Relaxed point defects in Sc2Si2Te3Se2S (P1)

Each is one defect in a periodic cell, named by the atoms that it adds and removes. Nearby atoms may have rearranged, and its site needn't be the most stable one. Unless it was free, the lattice is the bulk crystal's, which may come from another functional.

One Sc vacancy (S5Sc9Se10Si10Te15, charge -3), relaxed in r2SCAN+rVV10:
49
Lattice="-6.8112 4.091 -7.0277 0.0098 -11.6066 0.0006 -9.9239 1.7134 7.0283" pbc="T T T"
Si -6.98 -7.478 -5.952
Se -8.005 2.109 -5.422
Se -7.912 -5.577 -5.257
Te -7.984 -1.701 -5.12
Te -8.976 -3.832 -1.95
Te -5.633 -1.988 -1.977
Te -5.705 1.994 -2.033
Te -2.28 -7.864 -1.944
Te -8.932 -7.81 -1.939
Te -2.303 -3.826 -1.906
Te -12.321 -2.004 -1.932
Te -12.303 1.954 -1.943
S -2.286 -0.137 -1.741
S -12.394 -5.834 -1.521
S -5.663 -5.84 -1.509
S -9.068 -0.043 -1.498
Si -10.268 -5.839 -1.178
Si -6.912 0.04 -1.198
Si -3.511 -5.9 -1.143
Si -13.633 -0.02 -1.143
Sc -3.329 -1.745 -0.065
Sc -6.569 -7.794 0.015
Sc -0.156 -7.836 0.024
Sc -13.404 -3.909 -0.021
Sc -6.643 -3.906 -0.041
Sc -0.022 -3.92 -0.027
Sc -10.032 -1.945 -0.009
Sc -10.008 1.892 -0.027
Sc -13.379 3.848 0
Si -10.18 -5.813 1.085
Si -3.567 -5.815 1.124
Si -13.54 -0.042 1.112
Si -6.753 -0.022 1.069
Se -11.199 -7.814 1.643
Se -11.241 -3.85 1.646
Se -4.511 -3.757 1.594
Se -14.598 -2.007 1.644
Se -7.875 -2.003 1.594
Se -7.883 1.924 1.644
Se -14.582 1.935 1.664
Se -4.621 -7.676 1.796
Te -14.504 -5.848 1.852
Te -7.827 -5.818 1.874
Te -11.169 -0.018 1.888
Te -4.46 0.089 1.875
Te -8.849 -7.937 5.089
Te -8.791 -0.315 5.103
S -8.936 -4.147 5.529
Si -10.201 1.66 5.833

One Sc vacancy (S5Sc9Se10Si10Te15, charge -2, atomic moments summing to 0.6 μB), relaxed in r2SCAN+rVV10:
49
Lattice="-6.8112 4.091 -7.0277 0.0098 -11.6066 0.0006 -9.9239 1.7134 7.0283" pbc="T T T"
Si -6.985 -7.495 -5.978
Se -7.996 2.095 -5.423
Se -7.958 -5.592 -5.301
Te -7.986 -1.708 -5.122
Te -8.968 -3.822 -1.962
Te -5.62 -1.985 -1.99
Te -5.663 2.051 -2.002
Te -2.4 -7.953 -1.887
Te -8.926 -7.81 -1.935
Te -2.288 -3.903 -1.93
Te -12.316 -2 -1.935
Te -12.3 1.954 -1.945
S -2.276 -0.177 -1.773
S -12.384 -5.837 -1.534
S -5.701 -5.833 -1.505
S -9.027 -0.015 -1.518
Si -10.257 -5.825 -1.182
Si -13.638 -0.026 -1.15
Si -6.88 0.035 -1.181
Si -3.57 -5.902 -1.112
Sc -3.306 -1.779 -0.094
Sc -13.398 -3.909 -0.038
Sc -6.652 -3.883 -0.035
Sc -10.019 -1.929 -0.021
Sc -10.008 1.897 -0.022
Sc -13.374 3.851 -0.004
Sc -0.131 -7.852 0.06
Sc -6.596 -7.749 0.083
Si -10.182 -5.808 1.082
Si -13.539 -0.039 1.107
Si -6.752 -0.008 1.083
Si -3.576 -5.812 1.157
Se -11.201 -7.803 1.649
Se -11.242 -3.842 1.636
Se -4.509 -3.743 1.592
Se -14.589 -2.012 1.647
Se -7.865 -1.985 1.604
Se -14.579 1.938 1.666
Se -7.88 1.931 1.661
Se -4.629 -7.674 1.828
Te -14.519 -5.832 1.839
Te -4.419 0.116 1.819
Te -7.839 -5.781 1.901
Te -11.164 -0.02 1.88
Te -8.868 -7.925 5.078
Te -8.783 -0.333 5.09
S -8.949 -4.164 5.537
Si -10.188 1.643 5.804
Sc -9.93 -2.215 7.006

One Si vacancy (S5Sc10Se10Si9Te15, charge +2), loosely relaxed in r2SCAN+rVV10:
49
Lattice="-6.8112 4.091 -7.0277 0.0098 -11.6066 0.0006 -9.9239 1.7134 7.0283" pbc="T T T"
Sc -6.668 0.099 -6.816
Si -6.951 -7.603 -5.904
Te -8.108 -1.959 -5.413
Se -7.97 -5.612 -5.324
Se -8.021 2.049 -5.346
Te -5.609 -2.042 -2.062
Te -8.99 -7.849 -2.041
Te -9 -3.855 -2.03
Te -12.273 -2.014 -1.984
Te -12.398 1.993 -1.977
Te -5.612 2.046 -1.919
S -8.978 -0.051 -1.631
S -2.417 0.188 -1.552
S -12.422 -5.918 -1.508
S -5.798 -5.928 -1.31
Si -10.259 -5.866 -1.206
Si -6.853 -0.025 -1.223
Si -13.575 -0.05 -1.143
Te -2.309 -6.856 -0.968
Sc -13.284 -3.963 -0.059
Sc -6.774 -3.878 -0.057
Sc -10.008 -1.945 -0.068
Sc -3.276 -1.876 -0.144
Sc -10.027 1.841 -0.143
Sc -3.385 -9.647 0.105
Sc -6.903 -7.819 0.066
Sc -13.272 3.809 0.134
Sc -16.404 -2.08 0.197
Si -4.377 -6.008 0.262
Si -6.837 -0.056 1.045
Si -10.152 -5.817 1.064
Si -13.454 -0.047 1.118
Se -4.4 -3.985 1.3
Se -4.731 -7.782 1.646
Se -11.209 -3.859 1.633
Se -7.873 -2.024 1.634
Se -11.143 -7.825 1.668
Se -7.962 1.85 1.668
Se -14.372 -2.061 1.799
Te -11.088 0.015 1.807
Se -14.466 1.924 1.791
Te -14.497 -5.826 1.902
Te -4.473 -0.059 1.883
Te -7.851 -5.766 1.972
Te -9.191 -0.347 4.947
Te -11.57 -1.782 5.02
Te -8.857 -7.906 5.068
S -8.896 -4.171 5.62
Si -10.245 1.796 5.89

One Si vacancy (S5Sc10Se10Si9Te15, charge -2), relaxed in r2SCAN+rVV10:
49
Lattice="-6.8112 4.091 -7.0277 0.0098 -11.6066 0.0006 -9.9239 1.7134 7.0283" pbc="T T T"
Se -7.91 -5.708 -5.677
Se -7.904 2.232 -5.67
Te -7.948 -1.717 -5.151
Te -2.291 -7.81 -2.058
Te -8.94 -7.816 -1.99
Te -8.957 -3.844 -1.971
Te -2.295 -3.826 -2.007
Te -12.311 -2.015 -1.973
Te -5.614 -2.001 -1.971
Te -12.338 1.982 -1.96
Te -5.638 1.98 -2.005
S -12.369 -5.835 -1.577
S -5.702 -5.827 -1.539
S -9.044 -0.028 -1.535
S -2.198 -0.033 -1.324
Si -10.265 -5.838 -1.192
Si -3.559 -5.829 -1.22
Si -13.625 -0.025 -1.192
Si -6.914 -0.01 -1.185
Sc -3.291 -9.735 -0.073
Si -0.24 -0.016 -0.099
Sc -10.053 1.906 -0.051
Sc -6.676 -7.75 -0.027
Sc -13.426 -3.939 -0.033
Sc -6.671 -3.904 -0.031
Sc -10.06 -1.947 -0.023
Sc -3.3 -1.909 -0.018
Sc -13.441 3.896 -0.008
Si -3.48 -5.834 1.049
Si -10.192 -5.837 1.073
Si -13.552 -0.031 1.074
Si -6.829 -0.012 1.08
Se -11.22 -7.816 1.637
Se -4.531 -7.808 1.616
Te -14.742 -5.809 1.635
Se -11.223 -3.86 1.635
Se -4.534 -3.872 1.636
Se -14.59 -1.998 1.638
Se -7.888 -1.989 1.631
Se -7.896 1.952 1.636
Se -14.585 1.929 1.653
Te -7.832 -5.828 1.891
Te -11.179 -0.001 1.881
Te -4.486 0.011 1.905
Te -8.945 -8.079 5.267
Te -8.947 -0.124 5.268
S -8.923 -4.113 5.438
Sc -9.939 -6.05 6.957
Sc -9.922 -2.169 6.954

One Si vacancy (S5Sc10Se10Si9Te15, charge +1, atomic moments summing to 0.6 μB), loosely relaxed in r2SCAN+rVV10:
49
Lattice="-6.8112 4.091 -7.0277 0.0098 -11.6066 0.0006 -9.9239 1.7134 7.0283" pbc="T T T"
Sc -6.759 -3.619 -6.814
Sc -6.688 0.114 -6.664
Si -6.988 -7.531 -5.917
Se -8.046 -5.576 -5.327
Se -8.051 2.131 -5.324
Te -7.893 -1.759 -4.928
Te -5.638 -2.044 -2.077
Te -9.03 -7.85 -1.99
Te -9.015 -3.882 -1.976
Te -5.668 1.997 -1.979
Te -12.296 -2.008 -1.939
Te -12.397 2.003 -1.923
S -9.044 -0.052 -1.565
S -2.408 0.15 -1.63
Te -2.362 -7.21 -1.501
S -12.455 -5.884 -1.455
S -5.813 -5.96 -1.412
Si -10.298 -5.869 -1.154
Si -6.911 -0.037 -1.231
Si -13.59 -0.033 -1.085
Sc -3.24 -1.872 -0.175
Si -4.149 -6.144 -0.072
Sc -6.698 -3.942 -0.086
Sc -10.039 1.855 -0.067
Sc -3.37 -9.623 -0.034
Sc -6.845 -7.82 0.032
Sc -13.367 -3.908 0.001
Sc -10.012 -1.974 -0.018
Sc -13.296 3.835 0.165
Si -6.825 -0.075 1.034
Si -10.158 -5.813 1.11
Se -4.181 -4.131 1.062
Si -13.463 -0.055 1.173
Se -4.603 -7.736 1.507
Se -7.827 -2.063 1.622
Se -11.162 -7.81 1.725
Se -11.226 -3.859 1.67
Se -7.925 1.85 1.674
Se -14.48 -2.033 1.776
Te -4.457 -0.061 1.818
Se -14.412 1.951 1.844
Te -14.545 -5.806 1.926
Te -7.814 -5.79 1.945
Te -11.088 -0.014 1.863
Te -9.156 -0.354 5.007
Te -8.9 -7.838 5.127
Te -11.521 -1.828 5.099
S -8.905 -4.098 5.679
Si -10.245 1.81 5.869

One Si vacancy (S5Sc10Se10Si9Te15, charge -1, atomic moments summing to 0.6 μB), loosely relaxed in r2SCAN+rVV10:
49
Lattice="-6.8112 4.091 -7.0277 0.0098 -11.6066 0.0006 -9.9239 1.7134 7.0283" pbc="T T T"
Se -7.94 -5.77 -5.686
Se -7.931 2.227 -5.673
Te -7.949 -1.71 -5.132
Te -8.936 -7.811 -1.996
Te -2.276 -7.832 -2.045
Te -8.944 -3.832 -1.974
Te -2.297 -3.838 -2.01
Te -12.291 -1.99 -1.99
Te -5.631 -2.009 -1.98
Te -12.348 1.989 -1.989
Te -5.639 1.985 -2.026
S -12.349 -5.804 -1.578
S -5.689 -5.838 -1.542
S -9.048 -0.01 -1.548
S -2.307 -0.061 -1.392
Si -10.245 -5.827 -1.195
Si -3.549 -5.84 -1.211
Si -13.62 -0.017 -1.188
Si -6.914 -0.003 -1.197
Si -0.464 -0.107 -0.159
Sc -3.332 -9.733 -0.063
Sc -10.046 1.916 -0.059
Sc -13.408 3.896 -0.053
Sc -6.675 -7.752 -0.033
Sc -0.006 -7.75 -0.001
Sc -13.284 -3.864 -0.012
Sc -6.678 -3.916 -0.031
Sc -10.025 -1.916 -0.027
Sc -3.359 -1.948 -0.021
Si -10.172 -5.832 1.071
Si -3.484 -5.847 1.057
Si -13.534 0.001 1.078
Si -6.837 -0.006 1.072
Se -11.237 -7.793 1.636
Se -4.536 -7.82 1.625
Te -14.688 -5.723 1.591
Se -4.54 -3.885 1.644
Se -7.881 -1.987 1.632
Se -14.585 1.963 1.634
Se -7.903 1.958 1.636
Se -11.169 -3.843 1.668
Se -14.558 -1.97 1.654
Te -7.822 -5.842 1.907
Te -11.165 0.018 1.885
Te -4.498 0 1.903
Te -8.971 -0.127 5.27
Te -8.882 -8.167 5.419
S -8.927 -4.156 5.456
Sc -9.919 -2.193 6.939

One Si vacancy (S5Sc10Se10Si9Te15, charge -3, atomic moments summing to 0.6 μB), loosely relaxed in r2SCAN+rVV10:
49
Lattice="-6.8112 4.091 -7.0277 0.0098 -11.6066 0.0006 -9.9239 1.7134 7.0283" pbc="T T T"
Se -7.94 -5.667 -5.669
Se -7.93 2.2 -5.672
Te -7.943 -1.71 -5.152
Te -2.289 -7.811 -2.059
Te -8.936 -7.815 -1.987
Te -8.948 -3.85 -1.969
Te -2.299 -3.829 -2.01
Te -12.293 -2.006 -1.977
Te -5.619 -2.002 -1.971
Te -12.323 1.972 -1.957
Te -5.646 1.985 -2.004
S -12.369 -5.83 -1.592
S -5.698 -5.825 -1.536
S -9.039 -0.03 -1.531
S -2.229 -0.037 -1.309
Si -10.27 -5.836 -1.194
Si -3.555 -5.832 -1.214
Si -13.626 -0.028 -1.199
Si -6.911 -0.009 -1.183
Sc -3.295 -9.738 -0.07
Si -0.251 -0.015 -0.09
Sc -10.065 1.907 -0.055
Sc -6.67 -7.746 -0.026
Sc -13.433 -3.937 -0.041
Sc -6.671 -3.896 -0.027
Sc -10.064 -1.957 -0.027
Sc -3.309 -1.916 -0.014
Sc -13.454 3.903 -0.023
Si -10.195 -5.839 1.072
Si -3.475 -5.834 1.058
Si -13.552 -0.029 1.069
Si -6.828 -0.012 1.084
Se -11.217 -7.821 1.626
Se -4.534 -7.804 1.618
Te -14.691 -5.806 1.642
Se -11.216 -3.859 1.63
Se -4.543 -3.88 1.642
Se -14.583 -1.994 1.644
Se -7.891 -1.985 1.633
Se -7.898 1.953 1.631
Se -14.582 1.93 1.654
Te -7.834 -5.827 1.883
Te -11.178 -0.005 1.88
Te -4.489 0.008 1.911
Te -8.92 -8.048 5.265
Te -8.923 -0.163 5.254
S -8.922 -4.119 5.442
Sc -9.924 -2.16 6.947
Sc -9.943 -6.058 6.967

One Te vacancy (S5Sc10Se10Si10Te14, charge +2), loosely relaxed in r2SCAN+rVV10:
49
Lattice="-6.8112 4.091 -7.0277 0.0098 -11.6066 0.0006 -9.9239 1.7134 7.0283" pbc="T T T"
Si -6.885 -7.579 -5.923
Se -7.837 -5.564 -5.26
Se -7.981 2.072 -5.348
Te -7.965 -1.732 -5.141
Te -8.886 -7.859 -1.957
Te -8.996 -3.838 -2.009
Te -2.306 -3.84 -1.98
Te -12.38 -2.056 -2.029
Te -5.543 -1.94 -2.042
Te -12.332 1.958 -1.992
Te -2.34 -7.916 -1.936
S -12.358 -5.865 -1.562
S -5.715 -5.897 -1.571
S -9.154 -0.051 -1.608
S -2.372 -0.001 -1.447
Si -3.573 -5.861 -1.202
Si -10.236 -5.848 -1.189
Si -13.624 -0.04 -1.201
Si -7.283 -0.657 -0.858
Sc -6.629 -3.872 -0.193
Sc -10.191 -1.936 -0.102
Sc -13.405 -3.955 -0.043
Sc -3.294 -1.964 0.027
Sc -10.092 1.907 -0.035
Sc -13.385 3.849 -0.023
Sc -6.798 -7.505 0.124
Sc -3.066 -9.703 0.193
Si -6.66 0.368 1.045
Si -10.206 -5.803 1.074
Si -3.502 -5.83 1.057
Si -13.537 -0.024 1.065
Se -7.795 -1.799 1.298
Se -11.205 -7.803 1.647
Se -4.567 -7.838 1.587
Se -4.574 -3.864 1.613
Se -11.253 -3.835 1.63
Se -14.566 -2.008 1.635
Se -14.582 1.941 1.648
Se -7.917 2.102 1.685
Te -14.47 -5.869 1.938
Te -7.846 -5.613 1.916
Te -11.175 -0.008 1.893
Te -4.414 0.017 1.964
Te -8.85 -0.305 5.04
Te -8.861 -7.929 5.06
S -8.943 -4.104 5.46
Si -10.141 1.686 5.865
Sc -9.877 -5.987 6.992
Sc -9.909 -2.197 6.994

One Se vacancy (S5Sc10Se9Si10Te15, charge +2), relaxed in r2SCAN+rVV10:
49
Lattice="-6.8112 4.091 -7.0277 0.0098 -11.6066 0.0006 -9.9239 1.7134 7.0283" pbc="T T T"
Si -6.96 -7.492 -5.963
Se -8.021 -5.515 -5.41
Se -7.969 2.118 -5.367
Te -7.903 -1.722 -5.131
Te -2.412 -7.865 -2.051
Te -2.284 -3.856 -1.955
Te -8.967 -3.837 -1.973
Te -12.256 -2.037 -2.02
Te -5.598 -2.028 -1.965
Te -8.923 -7.888 -1.948
Te -5.651 1.959 -1.945
S -12.33 -5.987 -1.671
Te -12.385 1.843 -1.721
S -5.726 -5.825 -1.527
S -9.044 -0.033 -1.487
S -2.372 -0.037 -1.547
Si -10.198 -5.879 -1.206
Si -3.61 -5.831 -1.162
Si -13.782 -0.297 -1.151
Si -6.91 -0.05 -1.143
Sc -13.225 -4.131 -0.312
Sc -0.31 -7.742 -0.173
Sc -3.412 -9.786 -0.005
Sc -6.675 -7.735 0.022
Sc -6.672 -3.91 -0.01
Sc -0.033 -3.861 -0.022
Sc -9.995 -1.955 0.003
Sc -3.345 -1.955 0.004
Sc -9.938 1.881 0.097
Sc -13.439 3.926 0.068
Si -13.084 0.729 0.731
Si -3.483 -5.855 1.102
Si -10.182 -5.824 1.062
Si -6.828 -0.039 1.126
Se -11.288 -3.854 1.574
Se -11.223 -7.786 1.662
Se -4.524 -7.824 1.677
Se -4.514 -3.876 1.678
Se -7.887 -2.018 1.69
Se -7.814 1.956 1.728
Se -14.581 2.1 1.698
Te -14.517 -5.561 1.84
Te -7.844 -5.796 1.915
Te -4.477 -0.075 1.966
Te -11.137 -0.027 1.998
Te -8.861 -7.867 5.083
Te -8.831 -0.276 5.061
S -9.031 -4.154 5.495
Si -10.171 1.707 5.835

One S vacancy (S4Sc10Se10Si10Te15, charge +2), relaxed in r2SCAN+rVV10:
49
Lattice="-6.8112 4.091 -7.0277 0.0098 -11.6066 0.0006 -9.9239 1.7134 7.0283" pbc="T T T"
Si -6.96 -7.541 -5.973
Se -8.01 -5.561 -5.423
Se -8.013 2.077 -5.435
Te -8.079 -1.729 -5.332
Te -2.185 -7.906 -2.09
Te -2.205 -3.734 -2.083
Te -12.3 -2.03 -1.987
Te -5.658 -2.027 -1.968
Te -12.329 1.99 -1.973
Te -8.885 -7.806 -1.928
Te -8.91 -3.831 -1.919
Te -5.663 1.984 -1.924
S -2.343 -0.015 -1.595
S -12.357 -5.834 -1.534
S -9.078 -0.037 -1.529
Si -10.242 -5.828 -1.155
Si -13.598 -0.029 -1.203
Si -6.966 -0.03 -1.145
Si -2.663 -5.822 -0.937
Sc -3.321 -9.739 -0.066
Sc -3.335 -1.887 -0.059
Sc -13.368 -3.931 -0.018
Sc -10.135 -1.919 -0.002
Sc -10.122 1.872 -0.044
Sc -13.39 3.885 0.014
Sc -6.865 -8.01 0.187
Sc -6.861 -3.644 0.159
Si -3.741 -5.824 1.043
Si -10.185 -5.832 1.103
Si -13.586 -0.023 1.063
Si -6.867 -0.038 1.125
Se -4.585 -7.844 1.609
Se -4.59 -3.807 1.609
Se -14.611 -2.007 1.627
Se -14.623 1.948 1.634
Se -11.215 -7.818 1.669
Se -11.228 -3.862 1.679
Se -7.998 -1.946 1.776
Se -8.003 1.864 1.771
Te -14.547 -5.8 1.926
Te -7.789 -5.813 1.859
Te -11.236 0.005 1.913
Te -4.492 0.001 1.897
Te -8.772 -7.943 5.032
Te -8.771 -0.253 5.041
S -8.911 -4.121 5.436
Si -10.125 1.702 5.817
Sc -9.87 -6.079 6.924
Sc -9.872 -2.15 6.901

One S vacancy (S4Sc10Se10Si10Te15, charge +4), relaxed in r2SCAN+rVV10:
49
Lattice="-6.8112 4.091 -7.0277 0.0098 -11.6066 0.0006 -9.9239 1.7134 7.0283" pbc="T T T"
Sc -6.641 0.161 -6.754
Si -6.977 -7.595 -5.952
Se -8.008 -5.592 -5.452
Te -8.11 -1.829 -5.306
Se -8.046 2.063 -5.326
Te -2.112 -7.825 -2.104
Te -8.919 -7.809 -2.006
Te -8.939 -3.856 -1.975
Te -2.042 -3.539 -2.033
Te -5.613 -2.064 -1.974
Te -12.345 -2.013 -2.01
Te -5.66 2.002 -1.97
Te -12.485 2.076 -1.989
S -9.056 -0.061 -1.624
S -2.426 0.024 -1.6
S -12.403 -5.889 -1.489
Si -10.257 -5.855 -1.18
Si -13.624 -0.013 -1.189
Si -6.939 -0.027 -1.205
Si -2.309 -5.768 -0.818
Sc -10.1 1.847 -0.155
Sc -3.343 -9.654 -0.098
Sc -10.12 -1.934 -0.074
Sc -13.341 -3.94 -0.009
Sc -6.913 -7.982 0.112
Sc -6.883 -3.662 0.124
Sc -3.377 -1.786 0.05
Sc -13.251 3.883 0.179
Si -3.786 -5.697 0.934
Si -10.156 -5.808 1.081
Si -13.557 -0.063 1.075
Si -6.873 -0.019 1.067
Se -4.608 -7.723 1.484
Se -4.608 -3.74 1.639
Se -11.127 -7.834 1.691
Se -11.208 -3.85 1.665
Se -14.59 -2.035 1.653
Se -7.988 -1.934 1.718
Se -8.035 1.868 1.698
Te -11.192 0.008 1.818
Se -14.486 1.935 1.81
Te -14.557 -5.814 1.924
Te -7.779 -5.81 1.855
Te -4.523 0.124 1.913
Te -9.296 -0.585 4.944
Te -8.732 -8.117 5
S -8.962 -4.09 5.559
Si -10.236 1.67 5.832
Sc -9.81 -6.191 6.899

One interstitial Sc atom (S5Sc11Se10Si10Te15, charge +3), relaxed in r2SCAN+rVV10:
51
Lattice="-6.8112 4.091 -7.0277 0.0098 -11.6066 0.0006 -9.9239 1.7134 7.0283" pbc="T T T"
Si -6.846 -7.608 -5.874
Se -7.946 -5.587 -5.341
Se -7.938 2.063 -5.273
Te -7.917 -1.762 -5.097
Sc -6.568 -4.194 -3.488
Te -8.909 -7.832 -1.969
Te -2.249 -7.828 -1.975
Te -5.629 1.995 -1.955
Te -2.187 -3.79 -1.911
Te -12.274 -2.003 -1.893
Te -5.554 -1.941 -1.872
Te -12.305 1.978 -1.893
Te -8.955 -3.817 -1.845
S -12.346 -5.852 -1.523
S -5.642 -5.707 -1.545
S -9.08 -0.025 -1.519
S -2.311 -0.016 -1.449
Si -3.453 -5.786 -1.16
Si -10.233 -5.903 -1.13
Si -13.569 -0.019 -1.089
Si -6.98 0.043 -1.144
Sc -3.389 -9.708 -0.039
Sc -6.729 -7.77 0.048
Sc -13.302 -3.965 -0.028
Sc -16.637 1.927 0.023
Sc -10.029 1.911 0.021
Sc -10.05 -1.869 0.104
Sc -3.235 -1.935 0.095
Sc -13.33 3.866 0.067
Sc -6.645 -3.826 0.188
Si -3.508 -5.865 1.126
Si -10.136 -5.818 1.137
Si -6.814 -0.002 1.123
Si -13.483 0.074 1.186
Se -11.168 -7.793 1.714
Se -4.54 -7.827 1.673
Se -4.456 -3.862 1.746
Se -11.189 -3.848 1.687
Se -14.553 -1.991 1.68
Se -7.873 -1.956 1.737
Se -7.872 1.962 1.695
Se -14.56 1.99 1.773
Te -4.458 -0.007 1.936
Te -14.439 -5.781 1.988
Te -7.777 -5.803 1.965
Te -11.138 0.032 2.024
Te -8.798 -7.933 5.096
Te -8.77 -0.278 5.132
S -8.878 -4.085 5.527
Si -10.105 1.697 5.912
Sc -9.888 -5.992 6.913

One interstitial Si atom (S5Sc10Se10Si11Te15, charge +4), loosely relaxed in r2SCAN+rVV10:
51
Lattice="-6.8112 4.091 -7.0277 0.0098 -11.6066 0.0006 -9.9239 1.7134 7.0283" pbc="T T T"
Si -6.816 -7.731 -5.879
Se -8.006 1.993 -5.36
Se -7.771 -5.672 -5.186
Te -8.016 -1.739 -5.222
Si -7.579 -5.761 -2.849
Te -9.02 -7.767 -2.153
Te -9.07 -3.822 -2.168
Te -2.234 -3.783 -2.072
Te -2.196 -7.894 -2
Te -5.68 -2.019 -1.995
Te -12.263 2.009 -1.978
Te -5.727 1.993 -1.971
Te -12.265 -2.044 -1.946
S -12.51 -5.838 -1.593
S -5.795 -5.805 -1.554
S -9.119 -0.038 -1.508
S -2.349 0.006 -1.47
Si -3.381 -5.823 -1.321
Si -10.436 -5.807 -1.227
Si -13.515 -0.007 -1.167
Si -6.987 -0.039 -1.174
Sc -3.481 -9.718 -0.102
Sc -13.397 -3.909 -0.004
Sc -3.339 -1.936 -0.039
Sc -13.39 3.821 0.008
Sc -6.742 -7.815 0.106
Sc -6.689 -3.771 0.097
Sc -10.106 -1.847 0.134
Sc -10.076 1.825 0.073
Si -10.169 -5.818 1.042
Si -3.567 -5.823 0.972
Si -13.53 -0.004 1.102
Si -6.865 -0.019 1.088
Se -11.175 -7.802 1.606
Se -4.549 -7.81 1.594
Se -11.217 -3.864 1.636
Se -4.538 -3.855 1.628
Se -14.565 -1.984 1.656
Se -7.92 -1.983 1.712
Se -14.595 1.939 1.669
Se -7.919 1.949 1.693
Te -7.833 -5.789 1.877
Te -4.499 -0.006 1.864
Te -14.409 -5.877 1.963
Te -11.184 0.039 2.008
Te -8.852 -7.908 5.099
Te -8.847 -0.262 5.079
S -8.829 -4.076 5.426
Si -10.143 1.722 5.913
Sc -9.8 -5.892 6.939
Sc -9.887 -2.196 6.964

One interstitial Si atom (S5Sc10Se10Si11Te15, charge -2), loosely relaxed in r2SCAN+rVV10:
51
Lattice="-6.8112 4.091 -7.0277 0.0098 -11.6066 0.0006 -9.9239 1.7134 7.0283" pbc="T T T"
Sc -6.791 -3.632 -7.012
Si -6.509 2.962 -5.966
Se -7.967 -5.496 -5.529
Se -8.406 1.671 -5.452
Te -7.947 -1.748 -5.144
Si -6.688 -7.122 -4.198
Te -2.288 -3.836 -2.078
Te -5.676 -1.995 -2.058
Te -9.006 -7.815 -1.989
Te -9.002 -3.85 -2.045
Te -12.31 -1.932 -2.045
Te -5.617 2.028 -2.03
Te -2.218 -7.797 -1.935
Te -12.39 2.067 -1.91
S -12.453 -5.813 -1.583
S -9.064 0.045 -1.618
S -5.666 -5.797 -1.497
S -2.318 -0.03 -1.495
Si -6.943 0.031 -1.281
Si -10.34 -5.815 -1.241
Si -3.526 -5.794 -1.184
Si -13.641 0.027 -1.197
Sc -6.726 -3.893 -0.088
Sc -13.331 -3.845 -0.092
Sc -3.422 -1.964 -0.134
Sc -10.042 -1.892 -0.129
Sc -10.114 1.943 -0.052
Sc -3.249 -9.726 -0.018
Sc -6.692 -7.728 -0.027
Sc -13.718 3.944 0.061
Si -10.21 -5.837 1.02
Si -6.836 0.017 0.987
Si -3.489 -5.814 1.082
Si -13.526 -0.016 1.067
Se -11.093 -3.766 1.542
Se -7.884 -1.959 1.535
Se -11.269 -7.79 1.604
Se -4.552 -7.801 1.597
Se -4.65 -3.887 1.609
Se -14.54 -1.985 1.634
Se -7.9 1.968 1.582
Se -14.601 1.909 1.675
Te -7.864 -5.814 1.848
Te -11.156 -0.004 1.842
Te -4.504 -0.016 1.836
Te -14.096 -5.493 1.993
Te -8.877 -0.323 4.833
Te -8.885 -8.014 5.173
S -8.946 -4.1 5.477
Si -10.127 1.553 6.036
Sc -9.911 -2.088 6.982

One interstitial Si atom (S5Sc10Se10Si11Te15, charge +3, atomic moments summing to 0.6 μB), loosely relaxed in r2SCAN+rVV10:
51
Lattice="-6.8112 4.091 -7.0277 0.0098 -11.6066 0.0006 -9.9239 1.7134 7.0283" pbc="T T T"
Si -6.862 -7.582 -5.91
Se -7.932 -5.542 -5.411
Se -7.955 2.078 -5.321
Te -7.939 -1.756 -5.112
Si -6.827 -3.852 -3.668
Te -8.925 -7.848 -2.004
Te -2.312 -7.843 -1.994
Te -5.649 1.959 -1.969
Te -8.961 -3.844 -1.875
Te -2.253 -3.843 -1.911
Te -12.294 -2.017 -1.932
Te -5.616 -1.988 -1.921
Te -12.331 1.976 -1.927
S -12.372 -5.852 -1.565
S -5.699 -5.749 -1.498
S -9.121 -0.036 -1.543
S -2.364 -0.035 -1.465
Si -10.258 -5.922 -1.176
Si -7.02 0.022 -1.165
Si -3.55 -5.833 -1.141
Si -13.597 -0.028 -1.143
Sc -13.345 -3.957 -0.056
Sc -3.401 -9.728 -0.041
Sc -6.718 -7.752 0.012
Sc -16.651 1.939 -0.037
Sc -10.052 1.907 -0.002
Sc -13.363 3.88 0.025
Sc -3.269 -1.97 0.068
Sc -10.08 -1.876 0.087
Sc -6.651 -3.888 0.173
Si -3.567 -5.918 1.143
Si -10.171 -5.824 1.096
Si -6.858 -0.032 1.105
Si -13.529 0.056 1.142
Se -14.637 -1.975 1.615
Se -4.573 -7.882 1.709
Se -11.212 -7.796 1.676
Se -11.226 -3.855 1.65
Se -7.909 -1.987 1.717
Se -7.899 1.943 1.663
Se -14.593 1.99 1.721
Se -4.467 -3.89 1.764
Te -4.496 -0.042 1.902
Te -14.463 -5.774 1.961
Te -7.828 -5.83 1.952
Te -11.189 0.023 1.994
Te -8.824 -7.957 5.026
Te -8.816 -0.278 5.082
S -8.904 -4.076 5.455
Si -10.151 1.699 5.88
Sc -9.912 -6.006 6.811
